Relaxed point defects in Li3CuS2 (Ibam)

Each is one defect in a periodic cell, named by the atoms that it adds and removes. Nearby atoms may have rearranged, and its site needn't be the most stable one. Unless it was free, the lattice is the bulk crystal's, which may come from another functional.

Ni in place of one Cu atom (Cu9Li30NiS20, charge +1, atomic moments summing to 1.9 μB), loosely relaxed in r2SCAN:
60
Lattice="-8.5378 5.6183 -3.0051 -8.5378 -5.6183 -3.0051 -2.8459 5.6183 9.0154" pbc="T T T"
Cu -14.23 -0.01 -3.343
S -12.695 1.471 -3.079
S -10.086 -1.512 -2.997
S -9.855 4.135 -3.015
Cu -8.534 -0.018 -2.949
Li -5.681 -2.894 -1.496
Li -8.565 -2.658 -1.473
Li -11.418 -0.011 -1.507
Li -5.681 0.001 -1.497
Li -14.23 2.619 -1.526
Li -8.55 2.66 -1.528
Li -5.705 2.896 -1.493
Li -17.072 3 -1.488
Li -11.382 2.967 -1.521
Li -8.612 5.608 -1.483
Cu -8.542 -0.002 -0.212
S -7.229 4.133 -0.062
S -7.004 -1.494 -0.011
Cu -2.873 0.002 0.041
S -15.761 1.495 0.003
S -10.085 1.488 -0.036
S -4.409 1.505 0.026
S -12.932 4.122 -0.034
Cu -11.383 5.619 -0.013
S -9.833 7.115 0.025
Li -11.347 0.01 1.5
Li -5.723 -0.002 1.498
Li -8.542 2.596 1.489
Li -2.852 2.646 1.532
Li -14.198 2.657 1.465
Li -17.083 2.895 1.489
Li -11.375 2.975 1.466
Li -5.685 3.023 1.509
Li -14.151 5.629 1.476
Li -8.506 5.62 1.499
S -12.677 1.511 2.99
S -15.524 4.113 3.007
S -9.818 4.114 2.973
S -4.142 4.131 3.035
Ni -17.072 5.619 3.002
Cu -11.355 5.617 2.976
S -12.91 7.102 3.01
S -10.069 -1.472 3.071
S -6.998 1.486 3.061
Cu -5.685 5.62 3.21
Cu -8.536 0.01 3.336
Li -11.463 -0.007 4.483
Li -14.213 2.603 4.544
Li -2.845 2.648 4.519
Li -8.522 2.724 4.491
Li -11.397 3.012 4.465
Li -5.677 2.958 4.527
Li -14.147 5.624 4.526
Li -8.545 5.618 4.495
Li -11.386 8.263 4.523
Li -14.225 8.594 4.486
Cu -5.691 5.636 5.943
S -10.085 1.504 6.002
S -7.237 4.138 6.004
S -9.835 7.101 6.01

Ni in place of one Cu atom (Cu9Li30NiS20, atomic moments summing to 1 μB), loosely relaxed in r2SCAN:
60
Lattice="-8.5378 5.6183 -3.0051 -8.5378 -5.6183 -3.0051 -2.8459 5.6183 9.0154" pbc="T T T"
Cu -14.237 -0.001 -3.338
S -10.098 -1.498 -3.006
Cu -8.545 -0.004 -2.954
S -12.69 1.49 -3.048
S -9.851 4.136 -3.015
Li -5.692 -2.949 -1.52
Li -8.55 -2.657 -1.502
Li -11.428 0.001 -1.516
Li -5.68 0.005 -1.502
Li -14.235 2.617 -1.527
Li -8.545 2.674 -1.514
Li -17.072 3.01 -1.493
Li -11.389 2.965 -1.524
Li -5.704 2.96 -1.512
Li -8.551 5.618 -1.507
Cu -8.545 -0.002 -0.203
S -6.998 -1.492 -0.022
S -15.772 1.501 0.008
S -10.089 1.491 -0.037
S -4.407 1.508 0.014
S -12.936 4.127 -0.028
S -7.245 4.131 -0.03
Cu -11.385 5.623 -0.018
S -9.833 7.118 0.012
Cu -2.865 0.009 0.051
Li -11.344 0.008 1.502
Li -5.728 0.004 1.498
Li -8.54 2.605 1.488
Li -14.219 2.666 1.488
Li -2.851 2.654 1.52
Li -17.078 2.957 1.504
Li -11.38 2.975 1.472
Li -5.693 3.022 1.503
Li -14.217 5.627 1.493
Li -8.505 5.623 1.493
S -10.078 -1.48 3.034
S -12.671 1.507 2.992
S -6.988 1.495 3.021
S -15.51 4.111 3.003
S -9.825 4.119 2.978
S -4.142 4.134 3.029
Ni -17.075 5.623 2.997
Cu -11.367 5.618 2.964
S -12.919 7.109 3.004
Cu -5.687 5.628 3.197
Cu -8.533 0.01 3.32
Li -11.4 0.002 4.5
Li -14.229 2.628 4.514
Li -8.528 2.667 4.503
Li -2.842 2.659 4.517
Li -11.386 2.996 4.488
Li -5.687 2.952 4.506
Li -14.217 5.623 4.502
Li -8.55 5.621 4.494
Li -11.382 8.278 4.507
Li -14.234 8.589 4.496
Cu -5.686 5.631 5.938
S -10.103 1.514 5.998
S -7.24 4.134 5.997
S -9.838 7.111 6.009

Ni in place of one Cu atom (Cu23Li72NiS48, charge -1), relaxed in r2SCAN:
144
Lattice="8.5378 5.6183 9.0154 -8.5378 5.6183 9.0154 -5.6919 -11.2366 6.0102" pbc="T T T"
Li 0.076 -0.021 1.475
Cu -2.834 -0.005 3.003
S -1.289 1.491 3.005
Li -2.841 -5.645 4.512
Li -2.84 -2.653 4.512
Li 0.039 -0.001 4.499
Li -2.844 2.648 4.503
Li 2.842 2.598 4.499
Cu -5.679 -5.63 6.006
S -4.141 -4.126 6.013
S -1.3 -1.492 6.015
Cu -2.844 0.014 6.012
S -4.398 1.51 6.012
S 1.295 1.497 6.039
Cu 2.842 0.004 6.16
Li -5.66 -8.302 7.491
Li -2.839 -5.642 7.514
Li -5.692 -2.97 7.512
Li 0 -2.97 7.512
Li -2.845 -2.649 7.515
Li -5.698 0.024 7.513
Li -0.01 0.005 7.522
Li -2.875 2.681 7.536
Li 2.842 2.656 7.521
Li -0.014 2.974 7.516
Li 5.699 2.966 7.513
Li -5.719 3.04 7.557
S -4.138 -7.13 9.015
Cu -5.692 -5.634 9.015
Cu 0.002 -5.618 9.019
S -7.235 -4.128 9.012
S -1.548 -4.125 9.019
S -4.395 -1.493 9.014
S 1.298 -1.502 9.025
Cu -2.857 0.01 9.022
Cu 2.846 -0.004 9.02
S -7.005 1.493 9.016
S -1.303 1.497 9.025
S 4.392 1.494 9.023
S -4.15 4.136 9.012
S 1.543 4.126 9.024
S 7.235 4.111 9.017
Ni -5.69 5.616 9.014
Cu -0.007 5.62 9.024
Li -5.693 -8.267 10.524
Li -8.574 -5.618 10.528
Li -2.85 -5.637 10.517
Li -5.696 -2.967 10.514
Li 0.005 -2.984 10.529
Li -8.545 -2.661 10.528
Li 2.854 -2.666 10.525
Li -2.848 -2.65 10.516
Li -5.695 0.026 10.515
Li -0.005 0 10.519
Li -8.526 2.667 10.539
Li -2.878 2.688 10.495
Li 2.848 2.654 10.523
Li -0.015 2.975 10.523
Li 5.702 2.968 10.522
Li -5.724 3.052 10.471
Li -2.935 5.643 10.485
Li 2.847 5.622 10.522
Cu -5.699 5.624 11.56
S -7.248 -7.111 12.021
S -1.549 -7.12 12.024
Cu -5.703 -5.614 12.025
Cu 0.012 -5.635 12.025
S -9.839 -4.13 11.999
S -4.148 -4.125 12.018
S 1.556 -4.136 12.024
S -6.983 -1.488 12.014
S -1.302 -1.495 12.023
S 4.398 -1.515 12.025
Cu -8.537 -0.001 12.021
Cu -2.848 0.01 12.026
Cu 2.849 -0.012 12.018
S -10.091 1.486 12.027
S -4.397 1.513 12.018
S 1.304 1.493 12.021
S -7.235 4.13 12.043
S -1.555 4.135 12.02
S 4.149 4.124 12.025
Cu -0.011 5.634 12.018
S -4.156 7.11 12.042
S 1.549 7.12 12.019
Cu -11.376 -5.624 12.476
Li -2.847 -5.622 13.521
Li -5.701 -2.968 13.52
Li 0.016 -2.976 13.52
Li -8.548 -2.667 13.503
Li -2.847 -2.655 13.52
Li 2.88 -2.691 13.548
Li -5.69 0.017 13.515
Li 0.007 -0.002 13.524
Li 2.849 2.649 13.527
Li -8.53 2.661 13.513
Li -2.852 2.665 13.518
Li -5.693 3.023 13.509
Li -0.004 2.983 13.514
Li -2.889 5.628 13.51
Li 2.85 5.636 13.526
Li 0.008 8.277 13.535
Li -8.615 -5.599 13.552
Li -11.35 -3.051 13.571
Cu 0.006 -5.62 15.019
S -12.921 -4.14 15.03
S -7.234 -4.111 15.025
S -1.543 -4.126 15.019
S -10.069 -1.494 15.027
S -4.391 -1.495 15.019
S 1.306 -1.5 15.018
Cu -8.525 0.006 15.022
Cu -2.844 0.003 15.022
S -6.984 1.508 15.022
S -1.297 1.501 15.017
S -4.148 4.13 15.043
S 1.548 4.125 15.024
Cu -0.003 5.617 15.024
S -1.553 7.109 15.023
Li -11.355 -3.039 16.487
Li -5.698 -2.967 16.53
Li 0.015 -2.975 16.526
Li -8.549 -2.667 16.549
Li -2.841 -2.656 16.522
Li -5.701 0.001 16.527
Li 0.012 -0.006 16.521
Li -2.851 2.657 16.524
Li -5.686 2.96 16.533
Li 0.001 2.969 16.53
Li -2.838 5.617 16.53
Li 0.012 8.284 16.508
Cu -2.841 -0.005 17.884
S -6.985 -1.492 18.035
S -1.294 -1.497 18.004
S -4.39 1.487 18.014
S -1.553 4.11 18.035
Cu -0.013 5.612 18.035
Li -8.546 -2.659 19.522
Li -2.841 -2.599 19.544
Li -5.648 -0.011 19.547
Li -2.844 2.595 19.547
Li -2.847 5.6 19.543
S -4.381 -1.493 21.015
Li -5.602 -0.026 22.573
